Relaxed crystal structures

Ca2FeOsO6 (P21/m), relaxed in r2SCAN+U:
{"group": "P2_1/m", "cell": {"a": 5.573, "b": 7.589, "c": 5.395, "beta": 89.97}, "sites": [["Ca", "2e", 0.952, 0.25, 0.5053], ["Ca", "2e", 0.4358, 0.25, 0.9833], ["Fe", "2a", 0, 0, 0], ["Os", "2d", 0.5, 0, 0.5], ["O", "2e", 0.0253, 0.25, 0.084], ["O", "2e", 0.5275, 0.25, 0.405], ["O", "4f", 0.6953, 0.0468, 0.7927], ["O", "4f", 0.2101, 0.0473, 0.6917]]}

Ca2FeOsO6 (P21), relaxed in r2SCAN+U:
{"group": "P2_1", "cell": {"a": 9.456, "b": 5.382, "c": 9.474, "beta": 108.47}, "sites": [["Fe", "2a", 0.8802, 0, 0.8826], ["Fe", "2a", 0.6236, 0.0121, 0.1151], ["Os", "2a", 0.3748, 0.0041, 0.3755], ["Os", "2a", 0.1249, 0.0009, 0.6269], ["Ca", "2a", 0.2262, 0.5142, 0.4713], ["Ca", "2a", 0.7226, 0.5151, 0.9738], ["Ca", "2a", 0.9695, 0.9884, 0.2122], ["Ca", "2a", 0.4786, 0.9945, 0.7412], ["O", "2a", 0.76, 0.0906, 0.0073], ["O", "2a", 0.2658, 0.091, 0.5177], ["O", "2a", 0.0139, 0.4082, 0.2713], ["O", "2a", 0.5137, 0.4176, 0.7553], ["O", "2a", 0.2071, 0.8077, 0.2623], ["O", "2a", 0.6998, 0.7991, 0.7392], ["O", "2a", 0.9533, 0.7018, 0.0001], ["O", "2a", 0.4562, 0.7075, 0.4999], ["O", "2a", -0.0007, 0.8012, 0.4528], ["O", "2a", 0.5031, 0.7929, 0.96], ["O", "2a", 0.756, 0.6945, 0.2086], ["O", "2a", 0.2452, 0.7086, 0.6984]]}

Ca2FeOsO6 (R32), relaxed in r2SCAN+U:
{"group": "R32", "cell": {"a": 5.479, "c": 26.546}, "sites": [["Ca", "3a", 0, 0, 0], ["Ca", "3b", 0, 0, 0.5], ["Ca", "6c", 0, 0, 0.2392], ["Fe", "6c", 0, 0, 0.126], ["Os", "6c", 0, 0, 0.3747], ["O", "9d", 0.5789, 0, 0], ["O", "9e", 0.5768, 0, 0.5], ["O", "18f", 0.0062, 0.4219, 0.2526]]}

Ca2FeOsO6 (Pna21), relaxed in r2SCAN+U:
{"group": "Pna2_1", "cell": {"a": 11.064, "b": 7.68, "c": 5.37}, "sites": [["Fe", "4a", 0.8803, -0.0013, 0], ["Os", "4a", 0.3742, 0.0003, 0.0061], ["Ca", "4a", 0.3485, 0.2532, 0.5183], ["Ca", "4a", 0.0981, 0.2395, 0.9927], ["O", "4a", 0.8878, 0.2544, 0.0963], ["O", "4a", 0.1392, 0.2546, 0.4148], ["O", "4a", 0.2329, 0.0483, 0.8082], ["O", "4a", 0.7217, 0.0469, 0.799], ["O", "4a", 0.9777, 0.0459, 0.707], ["O", "4a", 0.478, 0.0457, 0.7091]]}

Ca2FeOsO6 (Pca21), relaxed in r2SCAN+U:
{"group": "Pca2_1", "cell": {"a": 10.745, "b": 7.688, "c": 5.522}, "sites": [["Fe", "4a", 0.1293, 0.7484, 0], ["Os", "4a", 0.6245, 0.7488, -0.0071], ["Ca", "4a", 0.3807, -0.0073, 0.9416], ["Ca", "4a", 0.3681, 0.5115, 0.0476], ["O", "4a", 0.17, 0.0062, 0.0223], ["O", "4a", 0.079, 0.4962, 0.9677], ["O", "4a", 0.2266, 0.708, 0.2901], ["O", "4a", 0.727, 0.6993, 0.286], ["O", "4a", 0.5302, 0.7995, 0.7034], ["O", "4a", 0.0187, 0.7945, 0.6943]]}

Ca2FeOsO6 (Cm), relaxed in r2SCAN+U:
{"group": "Im", "cell": {"a": 11.064, "b": 15.355, "c": 10.76, "beta": 90.03}, "sites": [["Fe", "4b", 0.245, 0.1222, 0], ["Fe", "4b", 0.7574, 0.1247, -0.0052], ["Fe", "4b", 0.0031, 0.1248, 0.2413], ["Fe", "4b", -0.0016, 0.1204, 0.7487], ["Os", "4b", 0.7508, 0.1258, 0.4979], ["Os", "4b", 0.2503, 0.1249, 0.4972], ["Os", "4b", 0.5005, 0.1262, 0.7477], ["Os", "4b", 0.5025, 0.1248, 0.2457], ["Ca", "2a", 0.2169, 0, 0.2451], ["Ca", "2a", 0.7308, 0, 0.7671], ["Ca", "2a", 0.2159, 0, 0.7631], ["Ca", "2a", 0.7418, 0, 0.237], ["Ca", "2a", 0.9745, 0, 0.4873], ["Ca", "2a", 0.4711, 0, 0.9892], ["Ca", "2a", 0.9758, 0, 0.9926], ["Ca", "2a", 0.4772, 0, 0.4919], ["Ca", "4b", 0.7789, 0.2491, 0.7393], ["Ca", "4b", 0.777, 0.2478, 0.2422], ["Ca", "4b", 0.029, 0.2513, 0.5042], ["Ca", "4b", 0.0253, 0.2392, -0.0002], ["O", "2a", 0.7602, 0, 0.0275], ["O", "2a", 0.2654, 0, 0.037], ["O", "2a", 0.0064, 0, 0.2088], ["O", "2a", 0.0119, 0, 0.6978], ["O", "2a", 0.2672, 0, 0.5461], ["O", "2a", 0.7597, 0, 0.5459], ["O", "2a", 0.5185, 0, 0.7018], ["O", "2a", 0.5158, 0, 0.2044], ["O", "4b", 0.2366, 0.2534, 0.9522], ["O", "4b", 0.7374, 0.2548, 0.9493], ["O", "4b", 0.9879, 0.2547, 0.7899], ["O", "4b", 0.9867, 0.2532, 0.2937], ["O", "4b", 0.1028, 0.1042, 0.8943], ["O", "4b", 0.6037, 0.1012, 0.3959], ["O", "4b", 0.108, 0.0995, 0.4017], ["O", "4b", 0.5969, 0.1041, 0.8932], ["O", "4b", 0.8517, 0.1083, 0.8448], ["O", "4b", 0.3554, 0.0993, 0.3489], ["O", "4b", 0.8494, 0.1015, 0.355], ["O", "4b", 0.3559, 0.1014, 0.8401], ["O", "4b", 0.8936, 0.1486, 0.1034], ["O", "4b", 0.4013, 0.1473, 0.5946], ["O", "4b", 0.8938, 0.1513, 0.593], ["O", "4b", 0.4046, 0.1463, 0.1002], ["O", "4b", 0.1499, 0.1481, 0.148], ["O", "4b", 0.6456, 0.1475, 0.6442], ["O", "4b", 0.1533, 0.1503, 0.641], ["O", "4b", 0.6459, 0.1478, 0.1501]]}

Ca2FeOsO6 (Cm), relaxed in r2SCAN+U:
{"group": "Cm", "cell": {"a": 11.064, "b": 15.353, "c": 5.383, "beta": 89.84}, "sites": [["Fe", "4b", 0.8803, 0.1234, 0], ["Fe", "4b", 0.119, 0.1217, 0.492], ["Os", "4b", 0.3749, 0.125, 0.0044], ["Os", "4b", 0.6259, 0.1263, 0.5023], ["Ca", "2a", 0.3406, 0, 0.5183], ["Ca", "2a", 0.859, 0, 0.5131], ["Ca", "2a", 0.0913, 0, 0.9875], ["Ca", "2a", 0.6106, 0, 0.9935], ["Ca", "4b", 0.651, 0.2534, 0.013], ["Ca", "4b", 0.9017, 0.2433, 0.4915], ["O", "2a", 0.8782, 0, 0.0852], ["O", "2a", 0.3949, 0, 0.0965], ["O", "2a", 0.1384, 0, 0.411], ["O", "2a", 0.6384, 0, 0.4198], ["O", "4b", 0.1116, 0.2531, 0.5925], ["O", "4b", 0.8604, 0.2546, 0.9117], ["O", "4b", 0.2326, 0.0991, 0.814], ["O", "4b", 0.7229, 0.1047, 0.7919], ["O", "4b", 0.978, 0.1046, 0.7047], ["O", "4b", 0.4782, 0.1009, 0.7063], ["O", "4b", 0.765, 0.1505, 0.3009], ["O", "4b", 0.281, 0.1479, 0.3007], ["O", "4b", 0.0204, 0.1496, 0.2061], ["O", "4b", 0.5238, 0.1464, 0.2035]]}

Ca2FeOsO6 (Cmc21), relaxed in r2SCAN+U:
{"group": "Cmc2_1", "cell": {"a": 15.315, "b": 10.754, "c": 5.548}, "sites": [["Fe", "8b", 0.1248, 0.8802, 0], ["Os", "8b", 0.1258, 0.3757, 0.9879], ["Ca", "4a", 0, 0.1189, 0.9403], ["Ca", "4a", 0, 0.6443, 0.9336], ["Ca", "8b", 0.2435, 0.1188, 0.0457], ["O", "4a", 0, 0.9061, 0.013], ["O", "4a", 0, 0.4263, 0.0164], ["O", "8b", 0.2531, 0.8292, 0.9639], ["O", "8b", 0.1468, 0.9777, 0.287], ["O", "8b", 0.1491, 0.4748, 0.2838], ["O", "8b", 0.1033, 0.2832, 0.6981], ["O", "8b", 0.1018, 0.7684, 0.6827]]}

Ca2FeOsO6 (P21/c), relaxed in r2SCAN+U:
{"group": "P2_1/a", "cell": {"a": 10.992, "b": 15.375, "c": 5.435, "beta": 89.92}, "sites": [["Fe", "4e", 0.8815, 0.1246, 0.7462], ["Fe", "4e", 0.1232, 0.124, 0.2453], ["Os", "4e", 0.3774, 0.1248, 0.7489], ["Os", "4e", 0.6263, 0.1258, 0.2485], ["Ca", "4e", 0.3509, 0.0065, 0.2518], ["Ca", "4e", 0.8951, -0.0062, 0.2509], ["Ca", "4e", 0.6497, 0.2529, 0.7581], ["Ca", "4e", 0.9001, 0.2424, 0.2406], ["O", "4e", 0.869, 0.0006, 0.829], ["O", "4e", 0.3786, -0.0005, 0.8304], ["O", "4e", 0.1137, 0.2532, 0.3369], ["O", "4e", 0.8632, 0.2544, 0.662], ["O", "4e", 0.2345, 0.102, 0.5513], ["O", "4e", 0.7249, 0.1074, 0.5334], ["O", "4e", 0.9826, 0.1062, 0.4608], ["O", "4e", 0.4785, 0.1039, 0.4548], ["O", "4e", 0.7635, 0.1503, 0.0424], ["O", "4e", 0.2809, 0.1466, 0.0439], ["O", "4e", 0.0212, 0.1471, 0.9581], ["O", "4e", 0.5226, 0.1465, 0.9536]]}

Ca2FeOsO6 (P21/c), relaxed in r2SCANh:
{"group": "P2_1/a", "cell": {"a": 10.948, "b": 15.34, "c": 5.421, "beta": 89.83}, "sites": [["Fe", "4e", 0.8824, 0.1243, 0.7468], ["Fe", "4e", 0.1228, 0.1236, 0.2451], ["Os", "4e", 0.3768, 0.1251, 0.7491], ["Os", "4e", 0.627, 0.126, 0.2488], ["Ca", "4e", 0.3519, 0.0059, 0.2519], ["Ca", "4e", 0.8939, -0.0054, 0.2507], ["Ca", "4e", 0.6491, 0.253, 0.7573], ["Ca", "4e", 0.8995, 0.2424, 0.241], ["O", "4e", 0.8694, 0.0006, 0.8268], ["O", "4e", 0.3783, -0.0005, 0.8303], ["O", "4e", 0.1145, 0.2531, 0.3344], ["O", "4e", 0.8642, 0.2542, 0.664], ["O", "4e", 0.2344, 0.1027, 0.5514], ["O", "4e", 0.7263, 0.1075, 0.5314], ["O", "4e", 0.983, 0.1068, 0.4616], ["O", "4e", 0.4788, 0.104, 0.4553], ["O", "4e", 0.7636, 0.1495, 0.0403], ["O", "4e", 0.2805, 0.1462, 0.0437], ["O", "4e", 0.021, 0.146, 0.9592], ["O", "4e", 0.5228, 0.1466, 0.9533]]}
